Relaxed structures: Pm-3n Mo3Ge(100) on Pca21 ZrO2(110)

3 cells of Mo3Ge(100) on 2 of ZrO2(110), with [010] along [001]; the film is strained by +3.1% and −1.2% in the plane and −0.3% along its normal. The learned potential PET-MAD placed the film on the substrate, for up to three pairs of terminations. DFT then relaxed up to 6 Å on each side of the interface, with the rest of the substrate held and the rest of the film rigid, and the same atoms of each slab alone.

The interface (15 Ge, 45 Mo, 80 O and 40 Zr atoms), relaxed in r2SCAN+rVV10:
180
Lattice="5.0854 0 0 0 14.6202 0 0 0 43.2" pbc="T T F"
O 3.441 0.464 7.149
O 1.215 3.359 7.116
O 3.441 7.774 7.149
O 1.215 10.669 7.116
O 3.852 3.262 7.323
O 3.852 10.572 7.323
Zr 5.019 1.582 7.597
Zr 0.037 4.946 7.565
Zr 5.019 8.892 7.597
Zr 0.037 12.256 7.565
O 0.856 6.869 7.658
O 0.856 14.179 7.658
O 3.312 5.369 8.478
O 3.312 12.679 8.478
Zr 2.553 3.383 8.901
Zr 2.57 7.21 8.914
Zr 2.553 10.693 8.901
Zr 2.57 14.52 8.914
O 1.28 1.692 9.226
O 1.28 9.002 9.226
O 3.845 1.618 9.346
O 0.772 4.556 9.338
O 3.845 8.928 9.346
O 0.772 11.866 9.338
O 1.264 6.861 10.719
O 1.264 14.171 10.719
O 3.262 3.972 10.767
O 3.262 11.282 10.767
O 3.811 6.755 10.882
O 3.811 14.065 10.882
Zr 0.03 1.262 11.033
Zr 0.03 8.573 11.033
Zr 5.068 5.088 11.177
Zr 5.068 12.398 11.177
O 0.712 3.098 11.633
O 0.712 10.408 11.633
O 3.252 1.59 12.084
O 3.252 8.9 12.084
Zr 2.551 6.93 12.596
Zr 2.551 14.24 12.596
Zr 2.551 3.395 12.721
Zr 2.551 10.706 12.721
O 1.272 5.247 12.848
O 1.272 12.557 12.848
O 0.709 0.696 12.943
O 0.709 8.007 12.943
O 3.814 5.114 12.976
O 3.814 12.424 12.976
O 3.252 0.184 14.426
O 1.272 3.077 14.393
O 3.252 7.495 14.426
O 1.272 10.387 14.393
O 3.814 2.944 14.521
O 3.814 10.254 14.521
Zr 0.008 4.796 14.647
Zr 0.008 12.106 14.647
Zr 0.008 1.261 14.772
Zr 0.008 8.571 14.772
O 0.709 6.601 15.284
O 0.709 13.911 15.284
O 3.252 5.098 15.736
O 3.252 12.409 15.736
Zr 2.551 3.129 16.248
Zr 2.551 10.439 16.248
Zr 2.551 6.904 16.373
Zr 2.551 14.214 16.373
O 1.272 1.446 16.5
O 1.272 8.756 16.5
O 3.814 1.312 16.628
O 0.709 4.205 16.595
O 3.814 8.623 16.628
O 0.709 11.515 16.595
O 1.272 6.585 18.045
O 1.272 13.895 18.045
O 3.252 3.693 18.078
O 3.252 11.003 18.078
O 3.814 6.452 18.173
O 3.814 13.762 18.173
Zr 0.008 0.994 18.299
Zr 0.008 8.304 18.299
Zr 0.008 4.769 18.424
Zr 0.008 12.079 18.424
O 0.709 2.799 18.936
O 0.709 10.109 18.936
O 3.24 1.286 19.374
O 3.305 8.62 19.447
Zr 2.557 6.629 19.894
Zr 2.548 13.962 19.919
Zr 2.561 3.087 20.01
Zr 2.547 10.424 20.045
O 1.285 4.94 20.122
O 0.762 7.738 20.205
O 1.263 12.291 20.178
O 0.681 0.377 20.31
O 3.813 4.795 20.262
O 3.808 12.151 20.319
O 1.297 2.755 21.679
O 3.312 7.067 21.69
O 1.273 10.147 21.687
O 3.839 2.655 21.8
O 3.814 10.04 21.849
O 3.211 14.522 21.771
Zr 0.049 4.508 21.887
Zr 5.043 8.275 21.984
Zr 0.009 11.774 21.969
Zr 5.052 0.971 22.155
O 0.767 6.321 22.463
O 0.589 13.589 22.842
O 3.488 4.783 23.252
O 3.446 12.162 23.339
Zr 2.531 2.806 23.516
O 1.211 8.485 23.636
Zr 2.435 6.614 23.703
Zr 2.587 10.181 23.677
O 0.946 4.111 23.754
O 3.714 8.294 23.75
Zr 2.473 14.077 23.75
O 1.191 1.232 23.869
O 3.735 1.128 24
O 0.838 11.222 24.036
Mo 4.886 12.78 25.014
Mo 4.612 4.254 25.113
Mo 4.988 8.309 25.324
Mo 1.102 1.008 26.182
Mo 3.746 0.97 26.173
Ge 2.344 3.536 26.391
Mo 1.013 10.758 26.381
Ge 2.334 13.178 26.366
Ge 2.322 8.399 26.521
Mo 3.57 10.742 26.537
Mo 3.535 6.037 26.577
Mo 0.995 6.063 26.564
Mo 4.907 3.514 27.501
Mo 4.859 13.24 27.533
Mo 4.836 8.413 27.748
Ge 4.891 1.062 28.755
Mo 2.341 2.262 28.761
Mo 2.319 12.047 28.839
Mo 2.331 14.475 28.78
Mo 2.305 4.715 28.876
Ge 4.842 5.907 28.912
Mo 2.294 9.613 28.92
Ge 4.875 10.868 28.877
Mo 2.29 7.163 28.95
Mo 4.857 3.454 30.048
Mo 4.851 8.389 30.144
Mo 4.866 13.289 30.061
Mo 1.041 1.074 31.297
Mo 3.583 1.074 31.297
Ge 2.312 3.511 31.297
Mo 1.041 5.947 31.297
Mo 3.583 5.947 31.297
Ge 2.312 8.384 31.297
Mo 1.041 10.821 31.297
Mo 3.583 10.82 31.297
Ge 2.312 13.257 31.297
Mo 4.854 3.51 32.569
Mo 4.854 8.384 32.569
Mo 4.854 13.257 32.569
Ge 4.856 1.075 33.642
Ge 4.856 5.948 33.642
Ge 4.856 10.821 33.642
Mo 2.313 2.299 33.699
Mo 2.312 4.726 33.699
Mo 2.313 7.172 33.699
Mo 2.312 9.599 33.699
Mo 2.313 12.046 33.699
Mo 2.312 14.472 33.699
Mo 4.858 3.51 35.124
Mo 4.858 8.383 35.124
Mo 4.858 13.256 35.124
Mo 1.062 1.072 35.896
Mo 3.568 1.075 35.899
Mo 1.062 5.945 35.896
Mo 3.568 5.949 35.899
Mo 1.062 10.819 35.896
Mo 3.568 10.822 35.899
Ge 2.315 3.512 36.115
Ge 2.315 8.386 36.115
Ge 2.315 13.259 36.115

The strained slab of Pm-3n Mo3Ge(100) alone (15 Ge and 45 Mo atoms), relaxed in r2SCAN+rVV10:
60
Lattice="5.0854 0 0 0 14.6202 0 0 0 24" pbc="T T F"
Mo 4.909 3.474 6.614
Mo 4.909 8.343 6.615
Mo 4.909 13.213 6.614
Ge 2.366 3.558 7.427
Ge 2.366 8.431 7.426
Ge 2.366 13.306 7.425
Mo 1.086 1.111 7.726
Mo 3.647 1.111 7.726
Mo 1.086 5.985 7.725
Mo 3.647 5.984 7.725
Mo 1.087 10.858 7.725
Mo 3.646 10.858 7.726
Mo 4.909 3.538 8.902
Mo 4.909 8.412 8.902
Mo 4.909 13.285 8.902
Ge 4.909 1.103 10.121
Mo 2.366 2.328 10.071
Mo 2.366 4.747 10.074
Ge 4.909 5.977 10.121
Mo 2.366 7.202 10.071
Mo 2.366 9.62 10.074
Ge 4.909 10.85 10.121
Mo 2.366 12.075 10.072
Mo 2.366 14.494 10.074
Mo 4.909 3.539 11.38
Mo 4.909 8.413 11.38
Mo 4.909 13.286 11.38
Mo 1.095 1.101 12.549
Mo 3.637 1.101 12.549
Ge 2.366 3.538 12.549
Mo 1.095 5.974 12.549
Mo 3.637 5.974 12.549
Ge 2.366 8.411 12.549
Mo 1.095 10.848 12.549
Mo 3.637 10.848 12.549
Ge 2.366 13.284 12.549
Mo 4.908 3.538 13.822
Mo 4.908 8.411 13.822
Mo 4.908 13.284 13.822
Ge 4.91 1.102 14.894
Ge 4.91 5.975 14.894
Ge 4.91 10.848 14.894
Mo 2.367 2.326 14.952
Mo 2.366 4.753 14.951
Mo 2.367 7.199 14.952
Mo 2.366 9.626 14.951
Mo 2.367 12.073 14.952
Mo 2.366 14.499 14.951
Mo 4.912 3.537 16.377
Mo 4.912 8.41 16.377
Mo 4.912 13.283 16.377
Mo 1.116 1.099 17.149
Mo 1.116 5.972 17.149
Mo 1.116 10.846 17.149
Mo 3.622 1.103 17.152
Mo 3.622 5.976 17.152
Mo 3.622 10.849 17.152
Ge 2.369 3.539 17.368
Ge 2.369 8.413 17.368
Ge 2.369 13.286 17.368

The interface (15 Ge, 45 Mo, 80 O and 40 Zr atoms), relaxed in r2SCAN+rVV10:
180
Lattice="5.0854 0 0 0 14.6202 0 0 0 43.2" pbc="T T F"
O 2.822 5.507 6.721
O 2.822 12.817 6.721
Zr 2.353 3.627 7.488
Zr 2.353 10.938 7.488
O 3.853 1.582 7.591
O 1.371 1.667 7.609
O 3.853 8.893 7.591
O 1.371 8.977 7.609
Zr 2.623 7.285 7.652
Zr 2.623 14.595 7.652
O 0.573 4.38 7.752
O 0.573 11.69 7.752
O 1.244 6.842 9.108
O 1.244 14.152 9.108
Zr 0.017 1.344 9.226
O 3.165 4.057 9.191
Zr 0.017 8.654 9.226
O 3.165 11.367 9.191
O 3.82 6.774 9.284
O 3.82 14.084 9.284
Zr 0.008 5.056 9.547
Zr 0.008 12.366 9.547
O 0.665 3.089 10.07
O 0.665 10.399 10.07
O 3.212 1.618 10.435
O 3.212 8.928 10.435
Zr 2.52 6.98 11.023
Zr 2.52 14.29 11.023
Zr 2.534 3.383 11.152
Zr 2.534 10.694 11.152
O 0.701 0.701 11.33
O 1.275 5.254 11.26
O 0.701 8.011 11.33
O 1.275 12.564 11.26
O 3.812 5.104 11.376
O 3.812 12.414 11.376
O 3.252 0.184 12.825
O 1.272 3.077 12.792
O 3.252 7.495 12.825
O 1.272 10.387 12.792
O 3.814 2.944 12.92
O 3.814 10.254 12.92
Zr 0.008 4.796 13.046
Zr 0.008 12.106 13.046
Zr 0.008 1.261 13.171
Zr 0.008 8.571 13.171
O 0.709 6.601 13.683
O 0.709 13.911 13.683
O 3.252 5.098 14.136
O 3.252 12.409 14.136
Zr 2.551 3.129 14.648
Zr 2.551 10.439 14.648
Zr 2.551 6.904 14.773
Zr 2.551 14.214 14.773
O 1.272 1.446 14.899
O 1.272 8.756 14.899
O 3.814 1.312 15.027
O 0.709 4.205 14.994
O 3.814 8.623 15.027
O 0.709 11.515 14.994
O 1.272 6.585 16.444
O 1.272 13.895 16.444
O 3.252 3.693 16.477
O 3.252 11.003 16.477
O 3.814 6.452 16.572
O 3.814 13.762 16.572
Zr 0.008 0.994 16.698
Zr 0.008 8.304 16.698
Zr 0.008 4.769 16.823
Zr 0.008 12.079 16.823
O 0.709 2.799 17.335
O 0.709 10.109 17.335
O 3.252 1.297 17.788
O 3.252 8.607 17.788
Zr 2.551 6.637 18.3
Zr 2.551 13.947 18.3
Zr 2.551 3.102 18.425
Zr 2.551 10.412 18.425
O 0.709 0.403 18.646
O 1.272 4.954 18.551
O 0.709 7.713 18.646
O 1.272 12.264 18.551
O 3.814 4.821 18.679
O 3.814 12.131 18.679
O 1.284 2.768 20.086
O 3.249 7.209 20.13
O 1.267 10.088 20.094
O 3.252 14.52 20.142
O 3.813 2.643 20.188
Zr 5.079 4.484 20.314
O 3.811 9.955 20.26
Zr 0.013 11.811 20.364
Zr 0.012 0.998 20.467
Zr 0.004 8.263 20.474
O 0.661 6.258 21.025
O 0.697 13.653 20.991
O 3.179 4.804 21.329
O 3.286 12.115 21.469
Zr 2.539 2.878 21.971
Zr 2.525 10.149 21.985
Zr 2.581 6.592 22.077
O 1.33 8.38 22.126
Zr 2.542 13.923 22.052
O 1.266 1.157 22.239
O 0.541 3.731 22.248
O 0.801 11.331 22.26
O 3.787 1.107 22.357
O 3.856 8.315 22.396
O 2.958 3.707 23.742
O 1.275 6.123 23.76
O 3.808 6.18 23.841
O 3.379 10.633 23.794
O 1.289 13.615 23.817
O 3.818 13.572 23.798
Zr 0.003 0.639 23.927
Zr 4.981 4.435 23.996
Zr 0.118 7.866 23.963
Zr 0.016 11.727 24.163
O 0.915 9.783 24.265
O 0.048 2.482 24.919
Mo 2.495 5.206 25.397
Mo 2.555 14.059 25.449
Mo 2.514 9.969 25.559
Mo 1.287 2.478 26.686
Mo 3.796 2.462 26.681
Ge 5.056 5.012 26.784
Mo 3.768 7.464 26.836
Ge 4.981 9.814 26.823
Ge 5.072 14.578 26.767
Mo 1.207 7.447 26.9
Mo 1.253 12.178 26.943
Mo 3.805 12.189 26.974
Mo 2.504 4.93 27.906
Mo 2.516 0.07 27.953
Mo 2.446 9.804 28.041
Mo 5.059 1.287 29.164
Ge 2.52 2.509 29.183
Mo 5.059 3.707 29.168
Mo 5.043 6.139 29.232
Ge 2.506 7.332 29.249
Mo 5.03 8.586 29.27
Mo 5.044 11.019 29.297
Ge 2.501 12.27 29.298
Mo 5.052 13.476 29.281
Mo 2.508 4.906 30.436
Mo 2.51 0.105 30.451
Mo 2.507 9.792 30.477
Ge 5.048 0.061 31.674
Mo 1.234 2.498 31.674
Mo 3.777 2.498 31.674
Ge 5.048 4.934 31.674
Mo 1.234 7.371 31.674
Mo 3.777 7.371 31.674
Ge 5.048 9.808 31.674
Mo 1.234 12.244 31.674
Mo 3.777 12.245 31.674
Mo 2.505 0.061 32.947
Mo 2.505 4.934 32.947
Mo 2.505 9.808 32.947
Ge 2.507 2.498 34.019
Ge 2.507 7.372 34.019
Ge 2.507 12.245 34.019
Mo 5.049 1.276 34.077
Mo 5.049 3.723 34.077
Mo 5.049 6.149 34.077
Mo 5.049 8.596 34.077
Mo 5.049 11.023 34.077
Mo 5.049 13.469 34.077
Mo 2.509 0.06 35.502
Mo 2.509 4.934 35.502
Mo 2.509 9.807 35.502
Mo 1.218 2.499 36.277
Mo 3.798 2.496 36.274
Mo 1.218 7.373 36.277
Mo 3.798 7.369 36.274
Mo 1.218 12.246 36.277
Mo 3.798 12.243 36.274
Ge 5.051 0.063 36.493
Ge 5.051 4.936 36.493
Ge 5.051 9.81 36.493

The interface (15 Ge, 45 Mo, 80 O and 40 Zr atoms), relaxed in r2SCAN+rVV10:
180
Lattice="5.0854 0 0 0 14.6202 0 0 0 43.2" pbc="T T F"
O 3.441 0.464 6.819
O 1.215 3.359 6.786
O 3.441 7.774 6.819
O 1.215 10.669 6.786
O 3.852 3.262 6.994
O 3.852 10.572 6.994
Zr 0.037 4.946 7.235
Zr 0.037 12.256 7.235
Zr 5.019 1.582 7.267
O 0.856 6.869 7.328
Zr 5.019 8.892 7.267
O 0.856 14.179 7.328
O 3.312 5.369 8.148
O 3.312 12.679 8.148
Zr 2.553 3.383 8.571
Zr 2.57 7.21 8.584
Zr 2.553 10.693 8.571
Zr 2.57 14.52 8.584
O 1.28 1.692 8.896
O 1.28 9.002 8.896
O 3.845 1.618 9.016
O 0.772 4.556 9.008
O 3.845 8.928 9.016
O 0.772 11.866 9.008
O 3.262 3.972 10.438
O 1.264 6.861 10.389
O 3.262 11.282 10.438
O 1.264 14.171 10.389
O 3.811 6.755 10.552
O 3.811 14.065 10.552
Zr 0.03 1.262 10.703
Zr 0.03 8.573 10.703
Zr 5.068 5.088 10.847
Zr 5.068 12.398 10.847
O 0.712 3.098 11.303
O 0.712 10.408 11.303
O 3.252 1.59 11.755
O 3.252 8.9 11.755
Zr 2.551 6.93 12.267
Zr 2.551 14.24 12.267
Zr 2.551 3.395 12.392
Zr 2.551 10.706 12.392
O 1.272 5.247 12.518
O 1.272 12.557 12.518
O 0.709 0.696 12.613
O 3.814 5.114 12.646
O 0.709 8.007 12.613
O 3.814 12.424 12.646
O 3.252 0.184 14.096
O 1.272 3.077 14.063
O 3.252 7.495 14.096
O 1.272 10.387 14.063
O 3.814 2.944 14.191
O 3.814 10.254 14.191
Zr 0.008 4.796 14.318
Zr 0.008 12.106 14.318
Zr 0.008 1.261 14.443
Zr 0.008 8.571 14.443
O 0.709 6.601 14.955
O 0.709 13.911 14.955
O 3.252 5.098 15.407
O 3.252 12.409 15.407
Zr 2.551 3.129 15.919
Zr 2.551 10.439 15.919
Zr 2.551 6.904 16.044
Zr 2.551 14.214 16.044
O 1.272 1.446 16.17
O 1.272 8.756 16.17
O 3.814 1.312 16.298
O 0.709 4.205 16.265
O 3.814 8.623 16.298
O 0.709 11.515 16.265
O 3.252 3.693 17.748
O 1.272 6.585 17.715
O 3.252 11.003 17.748
O 1.272 13.895 17.715
O 3.814 6.452 17.843
O 3.814 13.762 17.843
Zr 0.008 0.994 17.97
Zr 0.008 8.304 17.97
Zr 0.008 4.769 18.095
Zr 0.008 12.079 18.095
O 0.709 2.799 18.607
O 0.709 10.109 18.607
O 3.26 1.298 19.064
O 3.243 8.601 19.052
Zr 2.542 13.948 19.543
Zr 2.547 6.626 19.573
Zr 2.55 3.122 19.704
Zr 2.555 10.416 19.672
O 1.265 4.962 19.824
O 1.267 12.264 19.816
O 0.723 0.4 19.912
O 0.697 7.693 19.922
O 3.813 4.838 19.965
O 3.81 12.141 19.961
O 1.278 2.823 21.372
O 3.229 7.192 21.424
O 3.819 9.962 21.428
O 1.277 10.103 21.355
O 3.27 14.496 21.375
O 3.79 2.677 21.465
Zr 5.078 11.806 21.642
Zr 5.075 1.043 21.712
Zr 5.056 4.502 21.681
Zr 5.061 8.25 21.745
O 0.705 13.594 22.277
O 0.692 6.276 22.355
O 3.179 4.817 22.769
O 3.228 12.097 22.786
Zr 2.529 10.148 23.113
Zr 2.524 13.978 23.222
O 1.29 1.153 23.346
Zr 2.53 2.879 23.294
Zr 2.517 6.714 23.408
O 1.264 8.472 23.404
O 3.862 1.1 23.521
O 0.559 3.688 23.576
O 3.856 8.379 23.569
O 0.632 11.1 23.574
Mo 0.148 1.134 25.19
Mo 0.169 8.442 25.322
Mo 0.272 3.703 25.591
Mo 0.351 11.058 25.566
Ge 2.83 4.912 25.713
Ge 2.824 9.766 25.816
Ge 2.736 0.022 25.881
Mo 0.262 6.099 25.858
Mo 0.212 13.499 25.881
Mo 2.808 2.481 26.53
Mo 2.802 7.341 26.631
Mo 2.777 12.184 26.637
Ge 0.243 2.414 27.943
Mo 1.49 0.005 28.134
Mo 4.068 0.006 28.124
Mo 1.51 4.856 28.078
Mo 4.05 4.852 28.096
Ge 0.247 7.354 28.061
Mo 1.501 9.743 28.065
Mo 4.092 9.748 28.079
Ge 0.246 12.147 28.088
Mo 2.784 2.442 29.155
Mo 2.79 7.291 29.174
Mo 2.792 12.189 29.187
Ge 2.784 -0.001 30.483
Mo 0.243 1.218 30.483
Mo 0.24 3.652 30.483
Ge 2.784 4.872 30.483
Mo 0.243 6.091 30.483
Mo 0.24 8.526 30.483
Ge 2.784 9.745 30.483
Mo 0.243 10.965 30.483
Mo 0.24 13.399 30.483
Mo 2.787 2.434 31.686
Mo 2.787 7.308 31.686
Mo 2.787 12.181 31.686
Ge 0.245 2.439 32.899
Ge 0.245 7.312 32.899
Ge 0.245 12.185 32.899
Mo 4.029 0 32.956
Mo 1.543 4.872 32.958
Mo 4.029 4.873 32.956
Mo 1.543 9.745 32.958
Mo 4.029 9.747 32.956
Mo 1.543 14.618 32.958
Mo 2.786 2.437 34.166
Mo 2.786 7.31 34.166
Mo 2.786 12.183 34.166
Mo 0.243 1.215 35.281
Mo 0.24 3.657 35.29
Mo 0.243 6.088 35.281
Mo 0.24 8.531 35.29
Mo 0.243 10.961 35.281
Mo 0.24 13.404 35.29
Ge 2.78 0.003 35.714
Ge 2.78 4.876 35.714
Ge 2.78 9.75 35.714
Mo 2.791 2.439 36.462
Mo 2.791 7.312 36.462
Mo 2.791 12.185 36.462

The strained slab of Pm-3n Mo3Ge(100) alone (15 Ge and 45 Mo atoms), relaxed in r2SCAN+rVV10:
60
Lattice="5.0854 0 0 0 14.6202 0 0 0 24" pbc="T T F"
Ge 2.769 4.868 6.502
Ge 2.769 9.741 6.502
Ge 2.769 14.615 6.502
Mo 0.228 1.183 6.751
Mo 0.226 3.678 6.751
Mo 0.227 6.056 6.751
Mo 0.226 8.552 6.751
Mo 0.228 10.93 6.751
Mo 0.226 13.425 6.751
Mo 2.769 2.431 7.544
Mo 2.769 7.305 7.544
Mo 2.769 12.178 7.544
Ge 0.226 2.43 9.036
Mo 1.509 4.867 8.993
Mo 4.027 4.867 8.994
Ge 0.226 7.304 9.036
Mo 1.509 9.741 8.993
Mo 4.027 9.741 8.994
Ge 0.226 12.177 9.036
Mo 1.509 14.614 8.993
Mo 4.027 14.614 8.994
Mo 2.768 2.431 10.112
Mo 2.768 7.304 10.112
Mo 2.768 12.178 10.112
Mo 0.226 1.214 11.419
Mo 0.223 3.648 11.418
Ge 2.767 4.868 11.418
Mo 0.226 6.087 11.419
Mo 0.223 8.522 11.418
Ge 2.767 9.741 11.418
Mo 0.226 10.961 11.419
Mo 0.223 13.395 11.418
Ge 2.767 14.615 11.418
Mo 2.77 2.43 12.622
Mo 2.77 7.303 12.622
Mo 2.77 12.177 12.622
Ge 0.228 2.434 13.835
Ge 0.228 7.308 13.835
Ge 0.228 12.181 13.835
Mo 1.526 4.867 13.893
Mo 4.012 4.869 13.891
Mo 1.526 9.741 13.893
Mo 4.012 9.742 13.891
Mo 1.526 14.614 13.893
Mo 4.012 14.616 13.891
Mo 2.769 2.432 15.101
Mo 2.769 7.306 15.101
Mo 2.769 12.179 15.101
Mo 0.226 1.21 16.217
Mo 0.223 3.653 16.225
Mo 0.226 6.084 16.217
Mo 0.223 8.527 16.225
Mo 0.226 10.957 16.217
Mo 0.223 13.4 16.225
Ge 2.763 -0.001 16.65
Ge 2.763 4.872 16.65
Ge 2.763 9.745 16.65
Mo 2.773 2.434 17.398
Mo 2.773 7.308 17.398
Mo 2.773 12.181 17.398
